Relaxed structures from a DFT study of a free-standing 0.8 nm diameter [110] nanowire of CuAl2 (I4/mcm); 30 atoms per repeat

They can include metastable forms, forms that only their symmetry keeps from distorting, and reference structures, such as a clean host or a free molecule. Many lattices were held, and may come from another functional.

A wire (20 Al and 10 Cu atoms), relaxed in PBEsol:
30
Lattice="8.4783 0 0 0 18.8 0 0 -9.4 16.2813" pbc="T F F"
Al 5.069 2.837 4.978
Al 7.648 2.837 4.978
Al 0.816 5.075 4.996
Al 3.423 5.075 4.996
Al 6.359 5.124 6.179
Al 2.12 2.711 6.258
Al 2.12 7.321 6.325
Cu 0.086 1.574 6.919
Cu 4.153 1.573 6.919
Cu 4.302 6.449 6.852
Cu 8.415 6.449 6.852
Cu 4.254 3.967 7.063
Cu 8.463 3.967 7.062
Al 6.359 2.493 7.534
Al 6.359 7.408 7.683
Al 2.12 5.035 7.784
Al 5.05 5.147 8.99
Al 7.667 5.147 8.99
Al 0.78 7.398 8.978
Al 3.459 7.398 8.978
Al 0.696 2.684 9.093
Al 3.543 2.684 9.093
Al 6.359 2.831 10.152
Al 6.359 7.413 10.247
Al 2.12 4.937 10.48
Cu 4.329 3.885 11.047
Cu 8.388 3.885 11.047
Cu 4.255 6.295 11.02
Cu 8.463 6.295 11.02
Al 6.359 5.107 11.708

A wire (20 Al and 10 Cu atoms), relaxed in r2SCAN:
30
Lattice="8.4783 0 0 0 18.8 0 0 -9.4 16.2813" pbc="T F F"
Al 5.072 2.866 4.95
Al 7.645 2.866 4.95
Al 0.82 5.037 4.986
Al 3.419 5.037 4.986
Al 2.12 2.723 6.244
Al 6.359 5.108 6.18
Al 2.12 7.304 6.332
Cu 4.3 6.436 6.839
Cu 8.418 6.436 6.839
Cu 0.094 1.569 6.916
Cu 4.145 1.569 6.916
Cu 4.255 3.95 7.072
Cu 8.462 3.95 7.072
Al 6.359 2.506 7.51
Al 6.359 7.379 7.692
Al 2.12 5.016 7.779
Al 5.042 5.154 9.005
Al 7.675 5.154 9.005
Al 0.787 7.382 8.962
Al 3.452 7.382 8.962
Al 0.681 2.702 9.113
Al 3.558 2.702 9.113
Al 6.359 2.862 10.139
Al 6.359 7.417 10.257
Al 2.12 4.939 10.505
Cu 4.243 6.314 11.021
Cu 8.475 6.314 11.021
Cu 4.33 3.892 11.082
Cu 8.387 3.892 11.082
Al 6.359 5.143 11.688
